Relaxed point defects in Sr3Si2As4 (C2/c)

Each is one defect in a periodic cell, named by the atoms that it adds and removes. Nearby atoms may have rearranged, and its site needn't be the most stable one. Unless it was free, the lattice is the bulk crystal's, which may come from another functional.

Si in place of one As atom (As47Si25Sr36, charge -1), relaxed in r2SCAN+rVV10:
108
Lattice="-3.317 8.4112 12.4404 -3.317 -8.4112 12.4404 13.7961 8.4112 -0.0052" pbc="T T T"
As 6.074 3.322 1.362
As 10.446 7.297 1.57
Si 9.224 5.407 2.148
Si 0.615 3.005 3.981
As 8.678 5.101 4.476
Sr 1.619 -1.091 4.667
As -0.624 1.11 4.676
As 3.869 1.114 4.697
Sr 6.211 3.133 4.669
Sr 6.217 7.301 4.667
Sr 10.828 7.443 4.675
As 3.759 5.093 4.873
Si 2.602 3.005 5.243
Si -1.378 -3.01 7.2
Si 3.228 5.391 7.196
As 2.107 3.313 7.603
As 11.305 3.312 7.587
Sr -0.356 5.279 7.747
As 1.889 -1.118 7.792
Sr 4.241 0.984 7.782
Sr -0.354 1.111 7.782
Sr 8.849 5.279 7.794
As 2.007 7.289 7.769
As 6.485 7.293 7.789
As 11.198 7.293 7.777
Sr 8.845 9.388 7.774
As 6.387 3.315 7.98
As 10.977 11.726 7.974
Si 0.663 -3.009 8.367
Si 5.261 5.401 8.371
Si 5.851 3.015 10.31
Si 10.446 11.425 10.302
As 0.132 -3.312 10.689
As 4.724 5.102 10.7
As 9.325 13.514 10.694
Sr -2.333 -1.111 10.901
Sr 6.862 -1.099 10.891
Sr 2.264 -0.973 10.891
As -0.092 1.12 10.899
As 4.622 1.124 10.884
As 9.088 1.119 10.893
Sr 2.261 3.137 10.883
Sr 2.265 7.305 10.889
Sr -2.33 7.446 10.892
Sr 6.866 7.432 10.892
As 4.509 9.532 10.899
As 9.22 9.534 10.874
Sr 6.866 11.547 10.895
Sr -2.326 -5.284 10.953
As -0.196 5.103 11.083
As 9 5.107 11.084
Si -1.31 3.013 11.476
Si 7.886 3.022 11.486
Si 3.286 11.425 11.477
Si 3.872 -3.006 13.415
Si -0.731 5.402 13.414
Si 8.495 5.422 13.437
As -1.85 3.316 13.804
As 7.334 3.332 13.804
Sr 0.268 -3.129 14.005
As -2.075 -1.09 14.013
As 2.655 -1.109 13.987
Sr 0.278 0.974 13.998
Sr 9.499 1.001 14.009
Sr 4.895 1.118 14.004
Sr 4.885 5.29 13.998
As -1.951 7.29 13.989
As 2.524 7.3 14.007
As 7.228 7.312 13.979
Sr 4.881 9.392 14.003
Sr 9.484 9.518 13.999
Sr 0.263 9.555 14.002
Sr 9.486 13.691 14.002
Si -2.148 -5.116 14.165
As 2.428 3.315 14.194
As 7.023 11.728 14.199
Si -3.228 -3.08 14.566
Si 1.309 5.404 14.581
Si 1.889 3.013 16.521
Si 6.48 11.425 16.526
As -3.835 -3.315 16.913
As 0.768 5.101 16.911
Sr -1.705 -0.993 17.101
As -4.054 1.124 17.124
As 0.667 1.121 17.101
As 5.141 1.116 17.122
Sr -1.691 3.133 17.107
Sr 7.52 3.134 17.098
Sr 7.521 7.291 17.098
Sr 2.9 7.441 17.104
As 5.263 9.529 17.102
As -4.154 5.098 17.312
As 5.044 5.1 17.307
Si 3.927 3.013 17.694
Si 8.518 11.425 17.697
Si 4.508 5.402 19.633
As 3.385 3.314 20.024
Sr -3.67 0.973 20.219
Sr 0.923 1.103 20.218
Sr 0.928 5.282 20.217
As 3.286 7.295 20.207
As 7.762 7.298 20.227
Sr 5.53 9.52 20.218
As -1.531 3.315 20.412
Si 6.546 5.404 20.805
Si -2.069 3.008 22.742
As -3.272 1.104 23.3
As 1.09 5.103 23.524

One Sr vacancy (As48Si24Sr35, charge -2), relaxed in r2SCAN+rVV10:
107
Lattice="-3.317 8.4112 12.4404 -3.317 -8.4112 12.4404 13.7961 8.4112 -0.0052" pbc="T T T"
As 6.03 3.289 1.352
As 10.414 7.278 1.545
Si 9.216 5.406 2.118
Si 0.596 2.974 4.044
As 8.698 5.101 4.469
Sr 1.615 -1.075 4.649
Sr 10.89 7.479 4.582
As -0.573 1.112 4.701
As 3.886 1.124 4.69
Sr 6.237 3.139 4.666
Sr 6.244 7.297 4.653
As 3.781 5.105 4.861
Si 2.627 3.016 5.233
Si -1.367 -3.015 7.182
Si 3.234 5.399 7.186
As 2.108 3.318 7.576
As 11.312 3.312 7.584
As 11.209 7.293 7.735
As 1.897 -1.13 7.794
Sr 4.249 0.984 7.773
Sr -0.349 1.11 7.774
Sr -0.359 5.274 7.775
Sr 8.859 5.273 7.769
As 2.007 7.296 7.76
As 6.493 7.293 7.784
Sr 8.863 9.382 7.756
As 6.391 3.317 7.968
As 10.983 11.722 7.956
Si 0.665 -3.019 8.364
Si 5.266 5.398 8.36
Si 5.873 3.016 10.312
Si 10.453 11.425 10.288
As 0.099 -3.326 10.686
As 4.721 5.106 10.685
As 9.321 13.506 10.687
As 9.073 1.11 10.846
Sr -2.345 -1.125 10.88
Sr 6.884 -1.076 10.895
Sr 2.266 -0.985 10.892
As -0.091 1.112 10.901
As 4.614 1.125 10.857
Sr 2.264 3.139 10.88
Sr 2.255 7.297 10.891
Sr 6.875 7.429 10.885
As 4.503 9.527 10.894
As 9.225 9.53 10.859
Sr 6.868 11.548 10.9
Sr -2.393 -5.327 11.019
Sr -2.388 7.479 10.963
As -0.197 5.1 11.076
As 8.998 5.093 11.075
Si -1.309 3.014 11.477
Si 7.904 2.973 11.501
Si 3.273 11.42 11.468
Si 3.853 -3.038 13.417
Si -0.715 5.408 13.427
Si 8.458 5.392 13.413
As -1.857 3.315 13.799
As 7.357 3.32 13.792
Sr 0.269 -3.134 14.003
As -2.071 -1.094 14.003
As 2.649 -1.122 13.977
Sr 0.291 0.977 13.993
Sr 4.952 1.107 13.974
Sr 4.914 5.279 13.982
As -1.914 7.28 13.998
As 2.536 7.288 14.007
As 7.255 7.319 13.98
Sr 4.89 9.388 13.993
Sr 0.233 9.518 14.013
Sr 9.491 9.548 13.991
Sr 9.49 13.801 13.99
As -2.176 -5.092 14.194
As 2.469 3.289 14.193
As 7.041 11.724 14.187
Si -3.275 -3.02 14.572
Si 1.331 5.374 14.569
Si 1.911 3.01 16.517
Si 6.493 11.426 16.509
As -3.814 -3.316 16.91
As 0.784 5.092 16.906
Sr 7.576 3.084 16.967
Sr -1.689 -0.982 17.1
As -4.042 1.117 17.128
As 0.681 1.118 17.093
As 5.159 1.108 17.109
Sr -1.684 3.137 17.087
Sr 7.527 7.286 17.104
Sr 2.92 7.427 17.093
As 5.275 9.525 17.087
As -4.136 5.093 17.298
As 5.085 5.083 17.3
Si 3.951 3.005 17.685
Si 8.527 11.424 17.692
Si 4.518 5.394 19.622
As 3.396 3.304 20.017
Sr -3.682 0.971 20.23
Sr 0.934 1.101 20.214
Sr 0.933 5.265 20.212
As 3.285 7.283 20.19
As 7.77 7.292 20.243
Sr 5.533 9.521 20.213
As -1.53 3.302 20.409
Si 6.551 5.395 20.804
Si -2.085 3.006 22.74
As -3.292 1.11 23.318
As 1.084 5.09 23.52
